Relaxed structures: Pnma SrNbO3(010) on P63/mmc Ru(0001)

3 cells of SrNbO3(010) on 15 of Ru(0001), with [10-1] along [11-20]; the film is strained by +0.8% and −3.0% in the plane and +0.7% along its normal. The learned potential PET-MAD placed the film on the substrate, for up to three pairs of terminations. DFT then relaxed up to 6 Å on each side of the interface, with the rest of the substrate held and the rest of the film rigid, and the same atoms of each slab alone.

The interface (18 Nb, 54 O, 90 Ru and 18 Sr atoms), relaxed in r2SCAN+rVV10:
180
Lattice="-8.0975 0 0 4.0488 -11.6877 0 0 0 38.4" pbc="T T F"
Ru -4.048 -10.131 7.635
Ru -1.349 -10.131 7.635
Ru 1.35 -10.131 7.635
Ru -2.698 -7.793 7.635
Ru 0.001 -7.793 7.635
Ru 2.7 -7.793 7.635
Ru -4.048 -5.455 7.635
Ru -1.349 -5.455 7.635
Ru 1.35 -5.455 7.635
Ru -5.397 -3.118 7.635
Ru -2.698 -3.118 7.635
Ru 0.001 -3.118 7.635
Ru -6.747 -0.78 7.635
Ru -4.048 -0.78 7.635
Ru -1.349 -0.78 7.635
Ru -2.699 -10.908 9.687
Ru 0 -10.908 9.687
Ru 2.699 -10.908 9.687
Ru -4.049 -8.571 9.687
Ru -1.349 -8.571 9.687
Ru 1.35 -8.571 9.687
Ru -5.398 -6.233 9.687
Ru -2.699 -6.233 9.687
Ru 0 -6.233 9.687
Ru -4.049 -3.896 9.687
Ru -1.349 -3.896 9.687
Ru 1.35 -3.896 9.687
Ru -5.398 -1.558 9.687
Ru -2.699 -1.558 9.687
Ru 0 -1.558 9.687
Ru -4.049 -10.13 11.839
Ru -1.35 -10.13 11.839
Ru 1.349 -10.13 11.839
Ru -2.7 -7.793 11.839
Ru -0.001 -7.793 11.839
Ru 2.699 -7.793 11.839
Ru -4.049 -5.455 11.839
Ru -1.35 -5.455 11.839
Ru 1.349 -5.455 11.839
Ru -5.399 -3.118 11.839
Ru -2.7 -3.118 11.839
Ru -0.001 -3.118 11.839
Ru -6.749 -0.78 11.839
Ru -4.049 -0.78 11.839
Ru -1.35 -0.78 11.839
Ru -2.698 -10.904 13.963
Ru 0.013 -10.917 13.979
Ru 2.701 -10.917 13.983
Ru -4.046 -8.582 14.007
Ru -1.349 -8.579 13.999
Ru 1.352 -8.593 14.002
Ru -5.383 -6.24 14.004
Ru -2.7 -6.235 13.992
Ru -0.002 -6.242 13.997
Ru -4.036 -3.915 13.988
Ru -1.36 -3.913 13.983
Ru 1.355 -3.912 13.969
Ru -5.388 -1.567 13.981
Ru -2.695 -1.578 13.979
Ru -0.008 -1.568 13.982
Ru -6.739 -0.747 16.018
Ru -4.052 -10.137 16.114
Ru -1.345 -10.139 16.106
Ru 0.017 -7.799 16.097
Ru 2.691 -7.797 16.093
Ru -2.694 -7.744 16.086
Ru 1.36 -5.453 16.081
Ru -1.356 -5.449 16.145
Ru -5.393 -3.122 16.066
Ru -2.705 -3.105 16.137
Ru -0.002 -3.134 16.063
Ru -4.029 -0.778 16.089
Ru -1.366 -0.779 16.09
Ru 1.355 -10.138 16.171
Ru -4.04 -5.449 16.163
Ru -2.684 -10.902 18.139
Ru 1.343 -3.875 18.131
Ru 0.043 -1.565 18.113
Ru -5.426 -1.523 18.127
Ru -0.008 -10.876 18.19
Ru 2.724 -10.896 18.212
Ru -4.042 -8.566 18.17
Ru -1.346 -8.575 18.161
Ru -5.414 -6.219 18.21
Ru 0.033 -6.213 18.189
Ru -1.3 -3.87 18.173
Ru -4.078 -3.83 18.22
Ru 1.352 -8.612 18.287
Ru -2.681 -6.215 18.29
Ru -2.678 -1.583 18.289
Nb -4.765 -1.467 20.402
Nb -0.497 -1.534 20.413
Nb -0.671 -9.181 20.474
Nb -4.554 -9.15 20.471
Nb -4.756 -5.52 20.478
Nb -0.555 -5.437 20.485
O -2.629 -1.496 20.565
O 3.41 -11.179 20.709
O 1.424 -9.114 20.67
O -2.622 -5.555 20.668
O -4.604 -3.504 20.736
O -0.632 -11.199 20.99
O -0.569 -3.443 21.102
O -2.64 -9.242 21.208
O -0.594 -7.325 21.199
O 1.432 -5.408 21.209
O -6.675 -1.495 21.171
O -4.652 -7.336 21.345
Sr 1.422 -11.224 22.347
Sr -2.648 -3.421 22.397
Sr -2.654 -11.21 22.643
Sr 1.399 -7.399 22.701
Sr -2.602 -7.264 22.697
Sr -6.643 -3.455 22.669
O -0.372 -9.268 23.033
O -0.837 -5.408 23.037
O -4.431 -5.106 23.048
O -4.516 -1.688 22.999
O -0.744 -1.231 23.012
O 3.226 -9.58 23.056
O -4.501 -7.333 24.8
O -0.458 -11.249 24.918
O -2.62 -9.41 24.857
Nb -4.668 -9.298 24.875
Nb -0.589 -9.29 24.873
O 1.43 -5.521 24.85
Nb -4.633 -5.36 24.874
Nb -0.614 -5.358 24.874
O -0.409 -3.404 24.888
Nb -4.617 -1.498 24.853
Nb -0.629 -1.454 24.854
O -2.613 -1.632 25.035
O -6.664 -1.336 24.97
O 1.433 -9.13 25.192
O -0.733 -7.329 25.191
O -2.619 -5.262 25.204
O -4.814 -3.428 25.301
O 3.357 -11.231 25.353
Sr -2.69 -11.184 26.943
Sr 1.369 -11.171 26.93
Sr -2.679 -7.276 26.93
Sr 1.358 -7.288 26.943
Sr -6.728 -3.38 26.93
Sr -2.69 -3.392 26.943
O -0.655 -9.479 26.986
O -4.517 -9.119 26.988
O -4.703 -5.583 26.986
O -0.468 -5.223 26.988
O -0.655 -1.688 26.986
O -4.517 -1.328 26.988
O 3.147 -11.236 28.787
O -0.902 -7.34 28.787
O -4.951 -3.444 28.787
O 1.443 -8.998 28.905
O -2.606 -5.102 28.905
O -6.655 -1.206 28.905
Nb -4.62 -9.285 29.025
Nb -0.578 -9.296 29.021
Nb -4.627 -5.4 29.021
Nb -0.572 -5.389 29.025
Nb -4.62 -1.493 29.025
Nb -0.578 -1.504 29.021
O -2.604 -9.579 29.119
O 1.445 -5.683 29.119
O -2.604 -1.788 29.119
O -0.265 -11.235 29.192
O -4.314 -7.339 29.192
O -0.266 -3.443 29.192
Sr -2.575 -11.344 30.941
Sr 1.609 -11.279 30.906
Sr -2.44 -7.383 30.906
Sr 1.473 -7.448 30.941
Sr -2.575 -3.553 30.941
Sr -6.489 -3.487 30.906
O -4.808 -9.444 31.028
O -0.499 -9.036 31.024
O -0.759 -5.548 31.028
O -4.547 -5.14 31.024
O -4.808 -1.653 31.028
O -0.498 -1.244 31.024

The strained slab of Pnma SrNbO3(010) alone (18 Nb, 54 O and 18 Sr atoms), relaxed in r2SCAN+rVV10:
90
Lattice="-8.0975 0 0 4.0488 -11.6877 0 0 0 24" pbc="T T F"
O 3.529 -11.202 6.867
O -0.52 -7.306 6.867
O -4.569 -3.41 6.866
Nb -4.564 -9.276 7.115
O -2.536 -9.261 7.124
Nb -0.502 -9.233 7.115
O 1.513 -9.25 7.064
O -2.536 -5.354 7.064
Nb -0.515 -5.38 7.115
O 1.512 -5.365 7.124
Nb -4.55 -5.337 7.115
O -6.585 -1.458 7.063
Nb -4.564 -1.484 7.115
O -2.536 -1.47 7.124
Nb -0.502 -1.442 7.115
O -0.5 -11.202 7.181
O -4.549 -7.306 7.181
O -0.5 -3.41 7.181
Sr -2.507 -11.206 8.945
Sr 1.513 -11.212 8.931
Sr -2.536 -7.316 8.931
Sr 1.542 -7.311 8.945
Sr -6.584 -3.42 8.931
Sr -2.506 -3.414 8.945
O -4.62 -9.418 9.037
O -0.484 -9.074 9.037
O -0.571 -5.522 9.037
O -4.533 -5.178 9.037
O -4.62 -1.627 9.037
O -0.484 -1.282 9.037
O -0.258 -11.194 10.861
O -4.307 -7.298 10.861
O -0.258 -3.402 10.861
O -2.551 -9.497 10.989
O 1.498 -5.601 10.989
O -2.551 -1.705 10.989
Nb -4.572 -9.244 11.057
Nb -0.536 -9.246 11.056
O 1.498 -9 11.123
Nb -4.585 -5.35 11.056
Nb -0.523 -5.348 11.057
O -2.55 -5.104 11.123
Nb -4.572 -1.452 11.057
Nb -0.536 -1.454 11.056
O -6.599 -1.208 11.123
O 3.261 -11.194 11.238
O -0.787 -7.298 11.238
O -4.836 -3.402 11.238
Sr -2.631 -11.151 13.048
Sr 1.429 -11.138 13.034
Sr 1.418 -7.255 13.048
Sr -2.619 -7.242 13.034
Sr -2.631 -3.359 13.048
Sr -6.668 -3.346 13.034
O -0.595 -9.446 13.091
O -4.457 -9.086 13.092
O -4.643 -5.55 13.091
O -0.408 -5.19 13.092
O -0.595 -1.654 13.091
O -4.457 -1.294 13.092
O 3.207 -11.203 14.892
O -0.842 -7.307 14.892
O -4.891 -3.411 14.892
O 1.503 -8.965 15.009
O -2.546 -5.069 15.009
O -6.595 -1.173 15.009
Nb -4.561 -9.252 15.129
Nb -0.518 -9.263 15.125
Nb -4.567 -5.367 15.125
Nb -0.512 -5.356 15.129
Nb -4.561 -1.46 15.129
Nb -0.518 -1.471 15.125
O -2.544 -9.546 15.223
O 1.505 -5.65 15.223
O -2.544 -1.754 15.223
O -0.206 -11.201 15.297
O -4.254 -7.306 15.297
O -0.206 -3.41 15.297
Sr -2.515 -11.311 17.046
Sr 1.669 -11.246 17.01
Sr 1.533 -7.415 17.046
Sr -2.38 -7.35 17.01
Sr -6.429 -3.454 17.01
Sr -2.516 -3.519 17.046
O -4.748 -9.411 17.133
O -0.439 -9.003 17.129
O -0.699 -5.515 17.133
O -4.487 -5.107 17.129
O -4.748 -1.619 17.133
O -0.439 -1.211 17.129

The interface (18 Nb, 54 O, 90 Ru and 18 Sr atoms), relaxed in r2SCAN+rVV10:
180
Lattice="-8.0975 0 0 4.0488 -11.6877 0 0 0 38.4" pbc="T T F"
Ru -4.048 -10.131 7.212
Ru -1.349 -10.131 7.212
Ru 1.35 -10.131 7.212
Ru -2.698 -7.793 7.212
Ru 0.001 -7.793 7.212
Ru 2.7 -7.793 7.212
Ru -4.048 -5.455 7.212
Ru -1.349 -5.455 7.212
Ru 1.35 -5.455 7.212
Ru -5.397 -3.118 7.212
Ru -2.698 -3.118 7.212
Ru 0.001 -3.118 7.212
Ru -6.747 -0.78 7.212
Ru -4.048 -0.78 7.212
Ru -1.349 -0.78 7.212
Ru -2.699 -10.908 9.264
Ru 0 -10.908 9.264
Ru 2.699 -10.908 9.264
Ru -4.049 -8.571 9.264
Ru -1.349 -8.571 9.264
Ru 1.35 -8.571 9.264
Ru -5.398 -6.233 9.264
Ru -2.699 -6.233 9.264
Ru 0 -6.233 9.264
Ru -4.049 -3.896 9.264
Ru -1.349 -3.896 9.264
Ru 1.35 -3.896 9.264
Ru -5.398 -1.558 9.264
Ru -2.699 -1.558 9.264
Ru 0 -1.558 9.264
Ru -4.049 -10.13 11.415
Ru -1.35 -10.13 11.415
Ru 1.349 -10.13 11.415
Ru -2.7 -7.793 11.415
Ru -0.001 -7.793 11.415
Ru 2.699 -7.793 11.415
Ru -4.049 -5.455 11.415
Ru -1.35 -5.455 11.415
Ru 1.349 -5.455 11.415
Ru -5.399 -3.118 11.415
Ru -2.7 -3.118 11.415
Ru -0.001 -3.118 11.415
Ru -6.749 -0.78 11.415
Ru -4.049 -0.78 11.415
Ru -1.35 -0.78 11.415
Ru -2.696 -10.917 13.566
Ru 0.003 -10.918 13.564
Ru 2.704 -10.918 13.564
Ru -4.046 -8.585 13.57
Ru -1.346 -8.583 13.565
Ru 1.356 -8.583 13.564
Ru -5.393 -6.246 13.564
Ru -2.697 -6.245 13.563
Ru 0.006 -6.245 13.565
Ru -6.742 -3.904 13.567
Ru -4.045 -3.906 13.569
Ru -1.346 -3.903 13.566
Ru -5.395 -1.572 13.564
Ru -2.696 -1.573 13.564
Ru 0.005 -1.573 13.569
Ru -4.045 -10.139 15.696
Ru -1.349 -10.127 15.685
Ru 1.355 -10.126 15.677
Ru -5.395 -7.795 15.685
Ru -2.694 -7.799 15.676
Ru 0.009 -7.807 15.682
Ru -4.047 -5.461 15.677
Ru -1.349 -5.453 15.665
Ru 1.362 -5.455 15.672
Ru -5.392 -3.115 15.693
Ru -2.693 -3.119 15.694
Ru 0.006 -3.128 15.703
Ru -6.74 -0.783 15.672
Ru -4.045 -0.792 15.672
Ru -1.349 -0.785 15.665
Ru 0.003 -10.934 17.71
Ru 2.692 -10.93 17.733
Ru -2.683 -6.236 17.716
Ru 0.003 -6.238 17.696
Ru -5.4 -1.555 17.742
Ru -2.686 -1.56 17.749
Ru 0 -1.542 17.727
Ru -2.691 -10.914 17.759
Ru -4.04 -8.563 17.753
Ru -1.353 -8.576 17.758
Ru 1.36 -8.573 17.76
Ru -5.401 -6.24 17.753
Ru -6.736 -3.915 17.762
Ru -4.044 -3.919 17.752
Ru -1.35 -3.912 17.766
Sr -0.16 -10.16 20.71
Sr 0.248 -6.254 20.722
Sr -4.346 -10.128 20.751
Sr -3.661 -6.256 20.758
Sr -4.032 -2.38 20.766
Sr 0.065 -2.323 20.767
O 1.772 -8.567 21.17
O -1.698 -7.853 21.166
O -1.722 -4.643 21.155
O -6.229 -3.944 21.158
O -5.852 -0.772 21.164
O -2.222 -0.04 21.169
O -1.901 -10.153 22.789
O 2.104 -6.252 22.766
O -1.92 -2.35 22.759
O -4.006 -8.26 22.895
O -3.984 -4.242 22.896
O 0.027 -0.354 22.913
Nb -1.956 -8.188 22.984
Nb 2.035 -8.219 22.986
Nb -6.016 -4.284 22.977
Nb -1.934 -4.32 22.982
Nb -6.052 -0.431 22.984
Nb -2.03 -0.388 22.992
O 0.044 -8.157 23.298
O 0.064 -4.349 23.284
O -4.02 -0.463 23.278
O -2.07 -6.25 23.438
O 2.053 -10.147 23.48
O -6.081 -2.355 23.477
Sr -0.031 -10.165 25.01
Sr -4.036 -10.148 25.03
Sr -4.026 -6.275 25.031
Sr 0.056 -6.256 25.023
Sr -4.025 -2.375 25.031
Sr -0.001 -2.379 25.029
O -2.021 -8.442 25.06
O 2.131 -7.936 25.061
O -5.888 -4.544 25.06
O -2.062 -4.047 25.058
O -1.871 -0.654 25.064
O -6.134 -0.147 25.064
O 1.793 -10.141 26.896
O -2.256 -6.245 26.896
O -6.305 -2.349 26.896
O -3.994 -8.457 27.01
O 0.055 -4.561 27.01
O -3.994 -0.665 27.01
Nb -1.965 -8.193 27.078
Nb 2.072 -8.193 27.077
O 0.056 -7.921 27.139
Nb -6.013 -4.297 27.078
Nb -1.977 -4.297 27.077
O -3.993 -4.025 27.139
Nb -6.026 -0.401 27.077
Nb -1.965 -0.401 27.078
O -8.042 -0.129 27.139
O -1.671 -10.141 27.259
O -5.72 -6.245 27.259
O -1.671 -2.349 27.259
O 2.119 -8.346 29.102
O -2.008 -8.043 29.102
O -1.929 -4.45 29.102
O -6.056 -4.147 29.102
O -5.978 -0.554 29.102
O -2.008 -0.251 29.102
Sr -3.946 -10.12 29.195
Sr 0.076 -10.117 29.203
Sr -3.973 -6.221 29.203
Sr 0.103 -6.224 29.195
Sr -3.946 -2.328 29.195
Sr 0.076 -2.325 29.203
O -1.956 -10.126 31.001
Nb -1.955 -8.155 31.049
O 0.072 -8.184 31.008
Nb 2.105 -8.193 31.047
O 2.093 -6.23 31.001
Nb -6.003 -4.259 31.049
O -3.977 -4.288 31.008
Nb -1.943 -4.297 31.047
O -1.956 -2.334 31.001
Nb -5.992 -0.401 31.047
Nb -1.955 -0.363 31.049
O 0.072 -0.392 31.008
O -3.977 -8.169 31.056
O 0.071 -4.273 31.056
O -3.977 -0.377 31.056
O 2.105 -10.126 31.27
O -1.944 -6.23 31.27
O -5.993 -2.334 31.27

The strained slab of Pnma SrNbO3(010) alone (18 Nb, 54 O and 18 Sr atoms), relaxed in r2SCAN+rVV10:
90
Lattice="-8.0975 0 0 4.0488 -11.6877 0 0 0 24" pbc="T T F"
O 2.133 -8.437 6.912
O -2.03 -7.962 6.91
O -1.916 -4.541 6.911
O -6.079 -4.065 6.91
O -5.968 -0.644 6.911
O -2.027 -0.168 6.91
Sr -4.016 -10.09 6.958
Sr 0.204 -10.114 6.986
Sr -3.846 -6.219 6.986
Sr 0.033 -6.193 6.958
Sr -4.019 -2.298 6.958
Sr 0.201 -2.322 6.986
O -1.662 -10.136 8.683
O -5.711 -6.24 8.682
O -1.663 -2.344 8.683
O 0.065 -7.909 8.822
O -3.984 -4.014 8.822
O -8.032 -0.118 8.824
O -3.983 -8.465 8.937
Nb -1.956 -8.189 8.868
Nb 2.088 -8.183 8.87
O 0.065 -4.569 8.937
Nb -6.005 -4.293 8.868
Nb -1.962 -4.287 8.87
O -3.983 -0.673 8.935
Nb -6.01 -0.391 8.87
Nb -1.956 -0.397 8.868
O 1.784 -10.135 9.133
O -2.265 -6.239 9.132
O -6.314 -2.343 9.132
O -1.887 -8.371 10.896
O 2.046 -7.992 10.896
O -5.936 -4.475 10.896
O -2.003 -4.097 10.896
O -1.888 -0.579 10.896
O -6.051 -0.201 10.896
Sr -4.056 -10.165 10.953
Sr -0.006 -10.177 10.971
Sr -4.054 -6.281 10.971
Sr -0.008 -6.269 10.953
Sr -4.056 -2.373 10.953
Sr -0.006 -2.385 10.971
O 1.8 -10.138 12.758
O -2.249 -6.242 12.758
O -6.298 -2.346 12.758
O -3.986 -8.454 12.872
Nb -1.957 -8.19 12.94
Nb 2.079 -8.19 12.939
O 0.062 -4.558 12.872
Nb -6.006 -4.295 12.94
Nb -1.97 -4.294 12.939
O -3.986 -0.662 12.872
Nb -6.018 -0.398 12.939
Nb -1.957 -0.399 12.94
O 0.063 -7.919 13.001
O -3.986 -4.023 13.001
O -8.034 -0.127 13.001
O -1.664 -10.139 13.121
O -5.713 -6.243 13.121
O -1.664 -2.347 13.121
O 2.127 -8.343 14.964
O -2 -8.04 14.964
O -1.922 -4.447 14.964
O -6.049 -4.144 14.964
O -5.971 -0.551 14.964
O -2 -0.248 14.964
Sr -3.938 -10.117 15.058
Sr 0.083 -10.114 15.066
Sr -3.966 -6.218 15.066
Sr 0.11 -6.222 15.058
Sr -3.939 -2.326 15.058
Sr 0.083 -2.322 15.066
O -1.949 -10.123 16.863
O -3.97 -8.166 16.918
Nb -1.947 -8.152 16.911
O 0.079 -8.181 16.87
Nb 2.112 -8.19 16.91
O 2.1 -6.228 16.863
Nb -5.996 -4.256 16.911
O -3.97 -4.285 16.87
Nb -1.936 -4.294 16.91
O 0.079 -4.271 16.918
O -1.949 -2.332 16.863
Nb -5.985 -0.398 16.91
O -3.97 -0.375 16.918
Nb -1.947 -0.36 16.911
O 0.079 -0.389 16.87
O 2.112 -10.123 17.132
O -1.937 -6.227 17.132
O -5.986 -2.331 17.132
